Relaxed structures: CdS0.875Te0.125/Zn0.75Cd0.25Se0.875Te0.125 on InP(001)

Each layer is strained to the substrate's lattice, and an alloy is one quasirandom cell.

Bulk Zn0.75Cd0.25Se0.875Te0.125, strained in its (001) plane (4 Cd, 14 Se, 2 Te and 12 Zn atoms), relaxed in r2SCAN+rVV10:
32
Lattice="8.3226 0 0 0 8.3226 0 0 0 11.4505" pbc="T T T"
Zn 4.085 4.137 0.649
Cd 4.166 0.022 0.731
Zn 8.306 0.03 0.72
Zn 0.076 4.136 0.654
Se 2.056 4.148 2.094
Te 6.259 4.134 2.122
Se 1.944 0.013 2.179
Se 6.367 0.017 2.202
Zn 2.001 2.096 3.529
Zn 1.931 6.225 3.477
Zn 6.294 2.004 3.621
Zn 6.39 6.31 3.569
Se 4.137 2.058 4.794
Te 4.139 6.262 4.87
Se 8.318 2.074 5.023
Se 0.018 6.247 5.064
Zn 8.303 0.027 6.438
Zn 8.3 4.135 6.405
Cd 4.2 4.045 6.507
Cd 4.185 0.116 6.555
Se 1.944 0.132 7.9
Se 1.946 4.039 7.861
Se 6.379 0.012 8.01
Se 6.393 4.149 7.969
Zn 2.005 2.096 9.338
Cd 2.04 6.238 9.295
Zn 6.319 6.219 9.341
Zn 6.318 2.104 9.359
Se 4.144 2.168 10.606
Se 4.263 6.152 10.697
Se 0.015 2.068 10.775
Se 8.248 6.26 10.853

A superlattice of the two layers (29 Cd, 21 S, 20 Se, 7 Te and 19 Zn atoms), relaxed in r2SCAN:
96
Lattice="8.3226 0 0 0 8.3226 0 0 0 35.2574" pbc="T T T"
Cd 0.158 4.168 0.622
Cd 3.991 4.066 0.666
Cd 0.038 8.318 0.795
Cd 4.144 0.069 0.885
S 2.066 0.005 2.343
S 6.272 0.007 2.286
S 2.064 4.154 2.31
Te 6.249 4.156 2.257
Cd 2.086 2.09 3.8
Cd 2.087 6.231 3.798
Cd 6.237 1.952 3.917
Cd 6.235 6.372 3.912
S 0.031 2.064 5.291
S 4.133 2.063 5.328
S 0.029 6.254 5.321
S 4.133 6.255 5.337
Cd 8.321 4.137 6.743
Cd 0.011 0.019 6.768
Cd 4.153 0 6.82
Cd 4.164 4.157 6.795
S 2.059 0.04 8.236
S 6.265 0.037 8.24
S 2.058 4.119 8.245
S 6.266 4.118 8.244
Cd 6.378 6.238 9.641
Cd 1.953 6.254 9.616
Cd 2.082 2.061 9.77
Cd 6.242 2.077 9.793
S 0.013 2.035 11.252
S 4.148 2.024 11.259
S 0.017 6.3 11.252
Te 4.151 6.277 11.277
Cd 0.123 4.17 12.622
Cd 8.299 0.009 12.827
Cd 4.009 3.999 12.825
Cd 4.189 0.138 12.989
S 2.039 0.028 14.347
S 2.003 4.139 14.343
S 6.282 0.029 14.428
Te 6.292 4.142 14.363
Cd 2.028 2.082 15.837
Cd 2.05 6.247 15.785
Cd 6.254 6.356 16.017
Cd 6.273 1.978 16.068
S 4.078 6.164 17.335
S 4.081 2.16 17.36
S 0.067 6.287 17.413
S 0.068 2.043 17.452
Zn 0.09 4.167 18.562
Zn 4.043 4.171 18.592
Zn 0.047 0.002 18.658
Cd 4.095 8.312 18.743
Te 6.258 4.169 20.01
Se 6.374 0.004 20.09
Se 2.034 4.157 20.063
Se 1.919 0.007 20.204
Zn 6.293 2.014 21.493
Zn 1.997 2.112 21.497
Zn 1.923 6.21 21.457
Zn 6.391 6.32 21.49
Se 4.156 2.062 22.72
Te 4.151 6.261 22.814
Se 8.291 2.079 22.953
Se 8.321 6.247 23.015
Zn 8.292 4.132 24.342
Zn 8.298 0.032 24.375
Cd 4.212 4.042 24.446
Cd 4.193 0.121 24.489
Se 1.943 0.132 25.832
Se 1.945 4.042 25.788
Se 6.397 4.147 25.911
Se 6.382 0.014 25.953
Cd 2.026 6.238 27.233
Zn 1.997 2.102 27.265
Zn 6.324 2.105 27.298
Zn 6.323 6.216 27.274
Se 4.146 2.178 28.517
Se 4.265 6.144 28.616
Se 0.013 2.075 28.721
Se 8.238 6.252 28.81
Zn 4.094 4.133 30.02
Cd 4.204 0.029 30.066
Zn 8.296 0.033 30.115
Zn 0.068 4.132 30.079
Se 1.985 0.025 31.498
Se 2.087 4.138 31.482
Te 6.235 4.12 31.545
Se 6.351 0.035 31.61
Zn 1.987 6.263 32.798
Zn 2.066 2.055 32.9
Zn 6.346 6.316 32.961
Zn 6.262 2.004 33.081
Se 0.063 2.033 34.349
Se 4.108 2 34.311
Se 0.059 6.288 34.321
Te 4.112 6.302 34.314
